Relaxed structures from a DFT study of thiophene adsorbed on bare CoSi2(111), ending in a Si-Co-Si trilayer

They can include metastable forms and reference structures, such as a clean host or a free molecule. Learned potentials proposed many of the starting structures, and made any amorphous part.

A slab (C4Co27H4SSi54), relaxed in r2SCAN+rVV10 with the first 27 atoms held:
90
Lattice="11.2586 0 0 -5.6293 9.7502 0 0 0 29" pbc="T T F"
Si 0 0 5
Si 3.753 0 5
Si 7.506 0 5
Si -1.876 3.25 5
Si 1.876 3.25 5
Si 5.629 3.25 5
Si -3.753 6.5 5
Si 0 6.5 5
Si 3.753 6.5 5
Co 0 2.167 5.766
Co 3.753 2.167 5.766
Co 7.506 2.167 5.766
Co -1.876 5.417 5.766
Co 1.876 5.417 5.766
Co 5.629 5.417 5.766
Co -3.753 8.667 5.766
Co 0 8.667 5.766
Co 3.753 8.667 5.766
Si 1.876 1.083 6.532
Si 5.629 1.083 6.532
Si 9.382 1.083 6.532
Si 0 4.333 6.532
Si 3.753 4.333 6.532
Si 7.506 4.333 6.532
Si -1.876 7.583 6.532
Si 1.876 7.583 6.532
Si 5.629 7.583 6.532
Si 0.005 2.175 8.035
Si 3.763 2.182 8.035
Si 7.491 2.157 8.037
Si -1.864 5.412 8.035
Si 1.872 5.411 8.039
Si 5.617 5.406 8.05
Si -3.745 8.667 8.047
Si 0.02 8.665 8.036
Si 3.739 8.658 8.05
Co 1.895 1.094 8.826
Co 5.624 1.077 8.829
Co 9.373 1.084 8.838
Co -0.004 4.327 8.841
Co 7.505 4.321 8.84
Co -1.854 7.587 8.827
Co 3.75 4.338 8.86
Co 1.883 7.572 8.861
Co 5.621 7.576 8.896
Si 0.004 0.022 9.509
Si -3.73 6.489 9.512
Si 3.761 -0.001 9.622
Si -1.874 3.247 9.625
Si 5.626 3.242 9.607
Si 1.876 3.252 9.636
Si 0.006 6.491 9.637
Si 1.871 9.746 9.602
Si 3.739 6.486 9.67
Si 1.907 1.099 11.106
Si 5.625 1.077 11.114
Si 9.362 1.098 11.138
Si -0.023 4.312 11.109
Si 7.517 4.296 11.14
Si -1.839 7.589 11.107
Si 3.746 4.324 11.159
Si 5.557 7.53 11.232
Si 1.873 7.572 11.16
Co 0.011 0.003 11.759
Co -3.736 6.498 11.764
Co 3.763 0 11.934
Co 1.878 3.226 11.947
Co 5.62 3.243 11.893
Co 9.374 3.237 11.942
Co -0.012 6.505 11.948
Co 1.867 9.739 11.887
Co 3.679 6.45 12.046
Si -3.74 8.67 12.409
Si -0.002 2.151 12.524
Si 1.739 5.331 12.54
Si -1.884 5.415 12.526
Si 3.758 2.155 12.585
Si 7.486 2.151 12.565
Si 5.716 5.386 12.601
Si -0.004 8.672 12.583
Si 3.769 8.75 12.592
S 3.693 6.462 14.277
C 5.437 5.9 14.485
C 4.057 8.258 14.479
C 6.137 7.117 14.96
C 5.458 8.273 14.961
H 5.488 5.053 15.173
H 3.339 8.72 15.159
H 7.177 7.044 15.259
H 5.902 9.217 15.257

A slab (C4Co27H4SSi54), relaxed in r2SCAN+rVV10 with the first 27 atoms held:
90
Lattice="11.2586 0 0 -5.6293 9.7502 0 0 0 29" pbc="T T F"
Si 0 0 5
Si 3.753 0 5
Si 7.506 0 5
Si -1.876 3.25 5
Si 1.876 3.25 5
Si 5.629 3.25 5
Si -3.753 6.5 5
Si 0 6.5 5
Si 3.753 6.5 5
Co 0 2.167 5.766
Co 3.753 2.167 5.766
Co 7.506 2.167 5.766
Co -1.876 5.417 5.766
Co 1.876 5.417 5.766
Co 5.629 5.417 5.766
Co -3.753 8.667 5.766
Co 0 8.667 5.766
Co 3.753 8.667 5.766
Si 1.876 1.083 6.532
Si 5.629 1.083 6.532
Si 9.382 1.083 6.532
Si 0 4.333 6.532
Si 3.753 4.333 6.532
Si 7.506 4.333 6.532
Si -1.876 7.583 6.532
Si 1.876 7.583 6.532
Si 5.629 7.583 6.532
Si 7.51 2.148 8.042
Si 0.005 2.152 8.043
Si 3.758 2.163 8.04
Si 1.891 5.419 8.043
Si 5.62 5.417 8.042
Si -3.759 8.674 8.042
Si 0.017 8.672 8.042
Si 3.757 8.664 8.032
Si -1.873 5.414 8.052
Co 9.388 1.065 8.84
Co 0.009 4.327 8.846
Co 7.502 4.323 8.838
Co -1.87 7.591 8.838
Co 1.895 7.586 8.84
Co 5.622 7.587 8.836
Co 1.881 1.083 8.851
Co 5.635 1.079 8.85
Co 3.755 4.328 8.851
Si 3.757 0.006 9.642
Si 1.889 3.242 9.648
Si 5.625 3.241 9.642
Si 9.385 3.238 9.582
Si -3.754 6.5 9.571
Si 0.011 6.502 9.581
Si 3.759 6.495 9.648
Si -5.622 9.746 9.648
Si 1.882 9.746 9.646
Si 1.887 1.078 11.145
Si 5.639 1.076 11.143
Si 9.395 1.057 11.132
Si 3.762 4.325 11.145
Si 7.498 4.311 11.139
Si -1.862 7.599 11.139
Si 1.905 7.584 11.132
Si 5.627 7.584 11.128
Si 0.027 4.317 11.152
Co -3.744 6.494 11.843
Co -1.867 3.236 11.859
Co 5.635 3.242 11.945
Co 0.016 6.498 11.858
Co -1.868 9.747 11.946
Co 1.892 9.741 11.947
Co 1.886 3.244 11.954
Co 3.766 6.497 11.95
Co -5.621 9.739 11.95
Si -1.873 5.414 12.492
Si -0.001 2.16 12.577
Si 3.762 2.16 12.607
Si 7.517 2.16 12.566
Si 1.881 5.419 12.576
Si 5.647 5.418 12.567
Si -3.746 8.649 12.566
Si 0.011 8.659 12.567
Si 3.762 8.661 12.616
S -1.755 5.353 15.028
H 7.661 3.77 15.325
H -1.38 7.754 15.32
C 7.924 4.806 15.464
C -2.121 6.984 15.462
C 7.169 5.836 15.927
C -3.394 7.084 15.926
H -3.834 8.019 16.248
H 6.144 5.718 16.25

A slab (C4Co27H4SSi54), relaxed in rev-vdW-DF2 with the first 27 atoms held:
90
Lattice="11.3464 0 0 -5.6732 9.8263 0 0 0 29.2262" pbc="T T F"
Si 0 0 5.039
Si 3.782 0 5.039
Si 7.564 0 5.039
Si -1.891 3.275 5.039
Si 1.891 3.275 5.039
Si 5.673 3.275 5.039
Si -3.782 6.551 5.039
Si 0 6.551 5.039
Si 3.782 6.551 5.039
Co 0 2.184 5.811
Co 3.782 2.184 5.811
Co 7.565 2.184 5.811
Co -1.891 5.459 5.811
Co 1.891 5.459 5.811
Co 5.673 5.459 5.811
Co -3.782 8.735 5.811
Co 0 8.735 5.811
Co 3.782 8.735 5.811
Si 1.891 1.091 6.583
Si 5.673 1.091 6.583
Si 9.455 1.091 6.583
Si 0 4.367 6.583
Si 3.782 4.367 6.583
Si 7.564 4.367 6.583
Si -1.891 7.642 6.583
Si 1.891 7.642 6.583
Si 5.673 7.642 6.583
Si 0.005 2.192 8.097
Si 3.793 2.199 8.096
Si 7.545 2.171 8.097
Si 5.659 5.446 8.114
Si -1.878 5.454 8.097
Si 1.886 5.453 8.101
Si -3.775 8.735 8.111
Si 0.022 8.732 8.096
Si 3.765 8.725 8.114
Co 1.913 1.104 8.896
Co 5.665 1.083 8.9
Co 9.443 1.094 8.907
Co -0.004 4.36 8.915
Co 3.777 4.372 8.933
Co 7.563 4.351 8.909
Co -1.866 7.648 8.897
Co 1.896 7.628 8.934
Co 5.661 7.633 8.972
Si 0.004 0.024 9.585
Si -3.756 6.538 9.585
Si 3.79 -0.001 9.711
Si -1.889 3.272 9.71
Si 1.89 3.277 9.723
Si 5.669 3.265 9.687
Si 0.004 6.54 9.724
Si 1.884 9.821 9.685
Si 3.765 6.535 9.759
Si 1.921 1.106 11.196
Si 5.67 1.083 11.206
Si 9.435 1.111 11.224
Si -0.027 4.343 11.202
Si 7.578 4.327 11.225
Si -1.856 7.649 11.197
Si 3.771 4.355 11.252
Si 1.883 7.627 11.253
Si 5.592 7.586 11.327
Co 0.01 0.002 11.85
Co -3.768 6.548 11.85
Co 3.792 0 12.043
Co 5.663 3.27 11.989
Co 9.445 3.263 12.048
Co 1.885 9.812 11.986
Co 1.891 3.246 12.052
Co -0.018 6.557 12.052
Co 3.699 6.494 12.152
Si -3.773 8.735 12.536
Si -0.006 2.163 12.659
Si 3.789 2.171 12.716
Si 7.542 2.167 12.697
Si 1.738 5.365 12.673
Si 5.764 5.429 12.707
Si -1.907 5.458 12.659
Si -0.005 8.742 12.716
Si 3.803 8.82 12.705
S 3.726 6.509 14.404
C 5.481 5.947 14.6
C 4.102 8.313 14.598
C 6.188 7.165 15.069
C 5.508 8.33 15.071
H 5.54 5.09 15.287
H 3.382 8.787 15.283
H 7.237 7.09 15.367
H 5.958 9.279 15.372

A slab (C4Co27H4SSi54), relaxed in vdW-DF2 with the first 27 atoms held:
90
Lattice="11.6053 0 0 -5.8027 10.0505 0 0 0 29.8932" pbc="T T F"
Si 0 0 5.154
Si 3.869 0 5.154
Si 7.737 0 5.154
Si -1.934 3.35 5.154
Si 1.934 3.35 5.154
Si 5.802 3.35 5.154
Si -3.869 6.7 5.154
Si 0 6.7 5.154
Si 3.869 6.7 5.154
Co 0 2.234 5.944
Co 3.869 2.234 5.944
Co 7.737 2.234 5.944
Co -1.934 5.584 5.944
Co 1.934 5.584 5.944
Co 5.802 5.584 5.944
Co -3.869 8.934 5.944
Co 0 8.934 5.944
Co 3.869 8.934 5.944
Si 1.934 1.116 6.733
Si 5.802 1.116 6.733
Si 9.671 1.116 6.733
Si 0 4.466 6.733
Si 3.869 4.466 6.733
Si 7.737 4.466 6.733
Si -1.934 7.817 6.733
Si 1.934 7.817 6.733
Si 5.802 7.817 6.733
Si 0.009 2.239 8.278
Si 7.714 2.216 8.276
Si 3.89 2.251 8.273
Si -1.92 5.58 8.278
Si 1.931 5.576 8.279
Si 5.789 5.568 8.301
Si -3.865 8.929 8.295
Si 0.032 8.935 8.274
Si 3.851 8.923 8.301
Co 1.967 1.128 9.096
Co 5.797 1.107 9.109
Co 9.656 1.119 9.112
Co 7.736 4.446 9.114
Co -0.003 4.458 9.121
Co 3.863 4.471 9.142
Co -1.902 7.828 9.097
Co 1.941 7.799 9.144
Co 5.789 7.804 9.215
Si 0.007 0.039 9.782
Si -3.827 6.681 9.785
Si 3.883 0 9.949
Si 5.801 3.338 9.921
Si 9.672 3.344 9.934
Si 1.929 10.043 9.919
Si 1.933 3.345 9.955
Si 0.001 6.69 9.956
Si 3.844 6.677 10.017
Si 1.971 1.119 11.455
Si 5.819 1.112 11.477
Si 9.657 1.14 11.492
Si -0.031 4.435 11.46
Si 3.846 4.44 11.513
Si 7.761 4.421 11.494
Si -1.902 7.825 11.457
Si 1.915 7.789 11.516
Si 5.677 7.728 11.642
Co -3.864 6.704 12.1
Co -5.786 10.032 12.095
Co 3.897 0.004 12.327
Co 1.931 3.3 12.333
Co 9.664 3.333 12.316
Co 5.793 3.36 12.274
Co -0.033 6.706 12.334
Co 1.949 10.019 12.271
Co 3.735 6.607 12.447
Si -3.835 8.945 12.825
Si -0.012 2.194 12.965
Si 3.878 2.216 13.035
Si 7.713 2.212 13.014
Si 1.719 5.449 12.996
Si -1.966 5.58 12.965
Si 5.903 5.564 13.025
Si -0.002 8.939 13.035
Si 3.91 9.017 13.021
S 3.786 6.643 14.822
C 5.588 6.092 14.94
C 4.206 8.48 14.936
C 6.286 7.312 15.449
C 5.611 8.478 15.448
H 5.661 5.23 15.607
H 3.494 8.974 15.6
H 7.319 7.233 15.768
H 6.056 9.414 15.765
